Relaxed surfaces of K2BeS2 (Ibam)

Miller indices refer to the conventional cell with roughly a = 6.8 Å, b = 12.4 Å, c = 5.8 Å. A slab's termination, or an adsorbate's site, needn't be the most stable one. Unless it was free, the lattice is the bulk crystal's, which may come from another functional.

A (010) slab (6 Be, 12 K and 12 S atoms), relaxed in r2SCAN:
30
Lattice="5.7686 0 0 0 6.5567 0 0 0 31.6268" pbc="T T F"
K 2.884 1.227 7.774
K 0 5.33 7.774
S 0 2.144 8.434
S 2.884 4.413 8.434
Be 1.442 3.278 9.607
Be 4.326 3.278 9.607
S 2.884 2.162 10.771
S 0 4.395 10.771
K 0 1.094 11.413
K 2.884 5.463 11.413
K 2.884 2.176 13.996
K 0 4.381 13.996
S 0 1.115 14.641
S 2.884 5.441 14.641
Be 1.442 0 15.813
Be 4.326 0 15.813
S 2.884 1.115 16.986
S 0 5.441 16.986
K 0 2.176 17.631
K 2.884 4.381 17.631
K 2.884 1.094 20.214
K 0 5.463 20.214
S 0 2.162 20.856
S 2.884 4.395 20.856
Be 1.442 3.278 22.02
Be 4.326 3.278 22.02
S 2.884 2.144 23.193
S 0 4.413 23.193
K 0 1.227 23.853
K 2.884 5.33 23.853

A (110) slab (6 Be, 12 K and 12 S atoms), relaxed in r2SCAN:
30
Lattice="5.7686 0 0 2.8843 7.028 0 0 0 32.6999" pbc="T T F"
K 5.769 0.574 7.925
S 2.884 0.474 9.009
K 5.769 4.401 9.538
S 2.884 5.482 10.123
Be 4.34 7.017 10.566
Be 7.197 7.017 10.566
S 5.769 1.559 10.983
K 2.884 2.634 11.538
S 5.769 6.516 12.102
K 2.884 6.432 13.332
K 5.769 3.636 13.583
S 2.884 3.569 14.812
K 2.884 0.44 15.275
S 5.769 1.501 15.915
Be 1.444 3.058 16.35
Be 4.324 3.058 16.35
S 5.769 4.616 16.785
K 2.884 5.677 17.425
S 2.884 2.548 17.888
K 5.769 2.481 19.117
K 5.769 6.713 19.367
S 2.884 6.629 20.598
K 2.884 3.483 21.162
S 5.769 4.558 21.717
Be 4.313 6.128 22.134
Be 7.224 6.128 22.134
S 2.884 0.635 22.577
K 5.769 1.716 23.162
S 2.884 5.643 23.691
K 5.769 5.543 24.775

A (130) slab (6 Be, 12 K and 12 S atoms), relaxed in r2SCAN:
30
Lattice="5.7686 0 0 2.8843 11.635 0 0 0 27.9608" pbc="T T F"
K 5.769 5.17 7.845
S 2.884 5.354 8.921
K 2.884 8.33 10.079
S 5.769 7.243 10.161
Be 1.45 5.63 10.518
Be 4.319 5.63 10.518
K 2.884 2.829 10.804
S 5.769 4.074 10.811
K 5.769 10.167 11.423
S 2.884 5.915 12.112
S 2.884 10.686 12.405
K 5.769 6.445 13.217
K 5.769 2.23 13.422
S 2.884 0.992 13.492
Be 4.298 11.085 13.98
Be 7.239 11.085 13.98
K 2.884 8.305 14.538
S 5.769 9.543 14.469
K 2.884 4.09 14.744
S 2.884 11.483 15.556
S 5.769 4.62 15.849
K 2.884 0.368 16.538
S 2.884 6.46 17.15
K 5.769 7.705 17.157
Be 1.435 4.905 17.443
Be 4.334 4.905 17.443
S 2.884 3.292 17.8
K 5.769 2.204 17.882
S 5.769 5.181 19.039
K 2.884 5.365 20.116

A (011) slab (6 Be, 12 K and 12 S atoms), relaxed in r2SCAN:
30
Lattice="6.5567 0 0 -3.2784 6.8531 0 0 0 30.2717" pbc="T T F"
K 2.152 1.684 7.815
S 5.485 1.087 7.962
K -1.069 4.054 8.942
Be 2.955 6.459 9.006
S 2.21 4.594 9.415
S -2.096 6.698 10.404
K 4.218 0.534 10.828
Be 3.319 5.013 11.216
K 1.072 2.807 11.706
S 4.443 3.396 12.048
S 2.184 5.502 13.009
K -1.107 6.068 13.329
Be 3.29 3.827 13.825
K 5.464 1.578 14.389
S 2.174 2.15 14.613
S 4.383 4.273 15.659
K 1.092 4.845 15.883
Be 3.267 2.596 16.447
K 1.107 0.354 16.943
S 4.372 0.92 17.263
S 2.114 3.027 18.223
K -1.072 3.616 18.566
Be 3.237 1.41 19.055
K 2.338 5.889 19.444
S -1.182 6.578 19.867
S 4.347 1.829 20.856
K 1.069 2.369 21.329
Be 0.323 6.817 21.266
S 1.072 5.336 22.309
K -2.152 4.739 22.457
